Relaxed structures from a DFT study of a free-standing (100) film of 6 cation layers cut from θ (C2/m) Al2O3; indexed on a 11.8 × 2.9 × 5.6 Å cell, 2×1 cell, with 2 HCl taken up on each face per 33 Å² cell

They can include metastable forms, forms that only their symmetry keeps from distorting, and reference structures, such as a clean host or a free molecule. Many lattices were held, and may come from another functional. Learned potentials proposed many of the starting structures, and made any amorphous part.

A film (24 Al, 4 Cl, 4 H and 36 O atoms), relaxed in r2SCAN+rVV10:
68
Lattice="5.8074 0 0 0 5.6099 0 0 0 34.7" pbc="T T F"
Cl 2.212 5.329 6.987
H 1.317 4.357 7.133
Cl 0.041 2.763 7.433
H 1.527 1.047 8.632
O 1.485 1.291 9.593
O 4.274 1.513 9.715
Al 5.694 2.782 9.681
O 1.459 3.839 9.809
O 4.281 4.004 9.775
Al 2.939 2.762 9.969
Al 1.431 5.383 10.632
Al 4.313 5.576 10.559
O 2.876 5.538 11.591
O 5.772 5.541 11.557
O 5.782 2.635 11.655
O 2.862 2.625 11.758
Al 1.389 2.678 12.689
Al 4.35 2.681 12.675
Al 2.876 5.408 13.446
Al 5.771 5.419 13.438
O 1.411 4.242 13.477
O 4.332 4.234 13.487
O 1.409 1.152 13.622
O 4.334 1.153 13.616
O 2.872 5.581 15.368
O 5.774 5.585 15.375
Al 1.419 1.323 15.545
Al 4.326 1.326 15.544
O 2.872 2.502 15.503
O 5.777 2.506 15.504
Al 2.872 4.056 16.314
Al 5.776 4.06 16.314
O 1.42 4.108 17.296
O 4.324 4.108 17.296
O 1.42 1.2 17.405
O 4.324 1.201 17.405
Al 2.872 1.249 18.387
Al 5.776 1.253 18.387
O 2.873 2.803 19.197
O 5.775 2.807 19.198
Al 1.422 3.983 19.157
Al 4.322 3.985 19.156
O 2.871 5.334 19.326
O 5.776 5.338 19.333
O 1.43 4.156 21.085
O 4.313 4.157 21.079
O 1.428 1.075 21.214
O 4.315 1.067 21.224
Al 2.868 5.501 21.263
Al 5.78 5.511 21.255
Al 1.447 2.628 22.027
Al 4.293 2.632 22.012
O 5.765 2.684 22.943
O 2.878 2.674 23.046
O 2.868 5.378 23.144
O 5.78 5.381 23.111
Al 1.409 5.344 24.143
Al 4.335 5.536 24.069
Al 0.035 2.547 24.733
O 1.377 1.305 24.927
O 4.362 1.47 24.893
Al 2.79 2.528 25.021
O 1.37 3.797 24.986
O 4.389 4.018 25.108
H 4.43 4.262 26.069
Cl 2.945 2.547 27.269
H 4.224 0.953 27.569
Cl 5.12 5.592 27.713

A film (24 Al, 4 Cl, 4 H and 36 O atoms), relaxed in r2SCAN+rVV10:
68
Lattice="5.8074 0 0 0 5.6099 0 0 0 34.8" pbc="T T F"
Cl 5.582 0.466 6.999
H 4.537 1.244 7.191
Cl 2.868 2.592 7.521
H 1.265 1.113 8.708
O 1.33 1.277 9.679
O 4.368 1.498 9.846
Al 2.955 2.76 9.761
O 1.379 3.826 9.847
O 4.364 3.986 9.853
Al 5.708 2.743 10.056
Al 1.402 5.358 10.698
Al 4.329 5.55 10.654
O 2.86 5.517 11.637
O 2.852 2.628 11.738
O 5.774 5.51 11.674
O 5.787 2.62 11.845
Al 1.446 2.662 12.782
Al 4.29 2.665 12.75
Al 2.869 5.401 13.52
Al 5.768 5.389 13.529
O 1.425 4.224 13.573
O 4.308 4.217 13.567
O 1.426 1.134 13.706
O 4.307 1.137 13.692
O 5.767 5.566 15.45
O 2.869 5.57 15.458
Al 1.416 1.307 15.628
Al 4.316 1.309 15.624
O 2.865 2.49 15.586
O 5.769 2.486 15.583
Al 2.865 4.044 16.395
Al 5.768 4.04 16.393
O 1.412 4.093 17.375
O 4.318 4.092 17.376
O 1.411 1.185 17.486
O 4.317 1.185 17.486
Al 2.864 1.233 18.466
Al 5.768 1.237 18.468
Al 1.415 3.968 19.236
Al 4.315 3.97 19.235
O 2.865 2.787 19.276
O 5.768 2.791 19.278
O 2.864 5.318 19.405
O 5.769 5.322 19.413
O 1.423 4.14 21.165
O 4.306 4.141 21.158
O 1.422 1.06 21.294
O 4.308 1.052 21.303
Al 2.861 5.485 21.342
Al 5.773 5.495 21.335
Al 1.44 2.612 22.107
Al 4.286 2.616 22.091
O 5.758 2.668 23.022
O 2.872 2.658 23.126
O 2.863 5.362 23.224
O 5.773 5.366 23.19
Al 1.403 5.328 24.221
Al 4.329 5.521 24.15
Al 0.029 2.533 24.812
O 1.371 1.29 25.006
O 4.356 1.455 24.974
Al 2.784 2.512 25.1
O 1.364 3.781 25.064
O 4.384 4.002 25.189
H 4.423 4.246 26.15
Cl 2.935 2.532 27.348
H 4.207 0.938 27.651
Cl 5.097 5.572 27.801

A film (24 Al, 4 Cl, 4 H and 36 O atoms), relaxed in r2SCAN+rVV10:
68
Lattice="5.8074 0 0 0 5.6099 0 0 0 34.5" pbc="T T F"
Cl 2.235 5.331 7.019
H 1.341 4.358 7.167
Cl 0.066 2.765 7.467
H 1.549 1.05 8.664
O 1.509 1.293 9.625
O 4.297 1.514 9.747
Al 5.716 2.784 9.715
O 1.481 3.841 9.842
O 4.303 4.005 9.809
Al 2.961 2.763 10.002
Al 4.335 5.578 10.592
Al 1.454 5.385 10.664
O 2.898 5.54 11.624
O 5.795 5.543 11.59
O 5.804 2.636 11.689
O 2.883 2.627 11.792
Al 1.411 2.679 12.722
Al 4.372 2.683 12.708
O 1.432 4.243 13.511
O 4.353 4.235 13.52
Al 2.896 5.409 13.48
Al 5.792 5.42 13.472
O 1.429 1.154 13.657
O 4.354 1.155 13.65
O 2.892 5.582 15.402
O 5.794 5.586 15.41
O 2.891 2.504 15.538
O 5.795 2.508 15.54
Al 1.438 1.325 15.579
Al 4.345 1.327 15.578
Al 2.89 4.058 16.349
Al 5.794 4.062 16.35
O 1.439 4.111 17.332
O 4.342 4.111 17.331
O 1.439 1.202 17.439
O 4.341 1.202 17.44
Al 2.89 1.253 18.421
Al 5.794 1.254 18.419
O 2.89 2.807 19.229
O 5.793 2.808 19.228
Al 1.438 3.981 19.195
Al 4.341 3.984 19.192
O 2.887 5.339 19.365
O 5.795 5.34 19.364
O 1.436 4.156 21.126
O 4.34 4.16 21.113
O 1.438 1.088 21.253
O 4.338 1.081 21.255
Al 2.885 5.514 21.286
Al 5.796 5.517 21.282
Al 1.432 2.634 22.088
Al 4.334 2.64 22.06
O 2.898 2.68 23.058
O 5.772 2.673 23.055
O 2.893 5.383 23.149
O 5.793 5.396 23.139
Al 1.435 5.349 24.142
Al 4.347 5.562 24.083
O 1.442 1.295 24.949
Al 0.056 2.538 24.932
Al 2.8 2.544 24.94
O 4.325 1.468 24.952
O 1.421 3.811 24.98
O 4.406 4.054 25.126
H 4.263 4.207 26.081
Cl 2.9 2.914 27.313
Cl 0.045 2.24 27.383
H 4.436 2.425 27.481
